Relaxed structures from a DFT study of P at the Σ13 (510)[001] symmetric tilt grain boundary in bcc Mo

They can include metastable forms and reference structures, such as a clean host or a free molecule. Learned potentials proposed many of the starting structures, and made any amorphous part.

A bicrystal and its third vector (Mo126P), relaxed in r2SCAN:
127
Lattice="4.7262 8.0329 0.0002 -4.7262 8.0329 -0.0002 0.0009 0 26.5337" pbc="T T T"
Mo -3.151 6.823 0
Mo 0 6.824 0
Mo 3.152 6.823 0
Mo -3.15 9.973 0
Mo 0 9.973 0
Mo 3.151 9.973 0
Mo 0.001 3.78 1.27
Mo -1.575 11.813 1.269
Mo 1.576 11.812 1.269
Mo 0.001 0.578 1.607
Mo -1.574 8.613 1.608
Mo 1.575 8.613 1.608
Mo -1.575 5.632 2.196
Mo 1.576 5.632 2.196
Mo 0 13.663 2.204
Mo -3.15 10.493 2.979
Mo 0 10.493 2.979
Mo 3.151 10.493 2.979
Mo -3.15 7.412 3.46
Mo 0.001 7.413 3.462
Mo 3.151 7.412 3.461
Mo 0.001 4.35 4.176
Mo -1.574 12.383 4.175
Mo 1.575 12.383 4.175
Mo 0.001 1.227 4.738
Mo -1.574 9.262 4.743
Mo 1.575 9.262 4.743
Mo -1.575 6.186 5.334
Mo 1.577 6.186 5.334
Mo 0.001 14.216 5.335
Mo -1.575 3.089 5.991
Mo 1.576 3.089 5.991
Mo 0.001 11.124 5.997
Mo -3.149 8.034 6.604
Mo 0.001 8.037 6.604
Mo 3.15 8.034 6.604
Mo 0.001 4.953 7.213
Mo -1.573 12.984 7.216
Mo 1.574 12.984 7.216
Mo 0.001 1.847 7.841
Mo -1.574 9.884 7.863
Mo 1.575 9.884 7.863
Mo -1.574 6.808 8.46
Mo 1.576 6.808 8.46
Mo 0.001 14.842 8.456
Mo -1.579 3.69 9.019
Mo 1.58 3.69 9.019
Mo 0.001 11.724 9.039
Mo -3.138 8.647 9.742
Mo 3.14 8.647 9.743
Mo 0.001 8.648 9.755
Mo -3.163 5.589 10.246
Mo 0.001 5.585 10.236
Mo 3.164 5.589 10.245
Mo 0.001 2.394 10.873
Mo -1.563 10.444 10.985
Mo 1.564 10.444 10.985
Mo -1.571 7.455 11.627
Mo 1.573 7.455 11.627
Mo 0.001 15.493 11.62
Mo -1.615 4.304 11.927
Mo 1.616 4.305 11.926
Mo -0.001 12.289 11.987
P 0.002 3.015 13.267
Mo -3.159 6.1 13.267
Mo 0.002 6.104 13.267
Mo 3.162 6.1 13.267
Mo -3.086 9.243 13.266
Mo 3.089 9.243 13.266
Mo 0.002 9.255 13.267
Mo 0.004 12.289 14.547
Mo -1.613 4.305 14.608
Mo 1.618 4.305 14.607
Mo -1.57 7.455 14.906
Mo 1.574 7.455 14.907
Mo 0.002 15.493 14.914
Mo -1.561 10.444 15.549
Mo 1.566 10.444 15.549
Mo 0.003 2.394 15.662
Mo -3.161 5.589 16.289
Mo 0.002 5.585 16.298
Mo 3.166 5.589 16.289
Mo -3.137 8.647 16.791
Mo 0.002 8.648 16.779
Mo 3.141 8.647 16.792
Mo -1.577 3.69 17.515
Mo 1.582 3.69 17.515
Mo 0.002 11.725 17.495
Mo -1.573 6.808 18.073
Mo 1.577 6.808 18.073
Mo 0.002 14.842 18.078
Mo 0.002 1.847 18.693
Mo -1.572 9.884 18.671
Mo 1.577 9.884 18.671
Mo 0.002 4.954 19.321
Mo -1.571 12.984 19.318
Mo 1.576 12.984 19.318
Mo -3.147 8.034 19.93
Mo 0.002 8.037 19.93
Mo 3.152 8.034 19.93
Mo -1.574 3.089 20.543
Mo 1.578 3.089 20.543
Mo 0.002 11.124 20.537
Mo -1.574 6.186 21.2
Mo 1.578 6.186 21.2
Mo 0.002 14.216 21.199
Mo 0.002 1.227 21.796
Mo -1.572 9.262 21.791
Mo 1.577 9.262 21.792
Mo 0.002 4.35 22.358
Mo -1.572 12.383 22.359
Mo 1.577 12.383 22.359
Mo -3.148 7.413 23.073
Mo 0.002 7.413 23.072
Mo 3.153 7.413 23.074
Mo -3.148 10.493 23.555
Mo 0.002 10.493 23.555
Mo 3.153 10.493 23.555
Mo -1.573 5.632 24.338
Mo 1.578 5.632 24.338
Mo 0.002 13.663 24.331
Mo 0.002 0.578 24.927
Mo -1.572 8.613 24.926
Mo 1.577 8.613 24.926
Mo 0.002 3.781 25.264
Mo -1.573 11.813 25.265
Mo 1.578 11.812 25.265
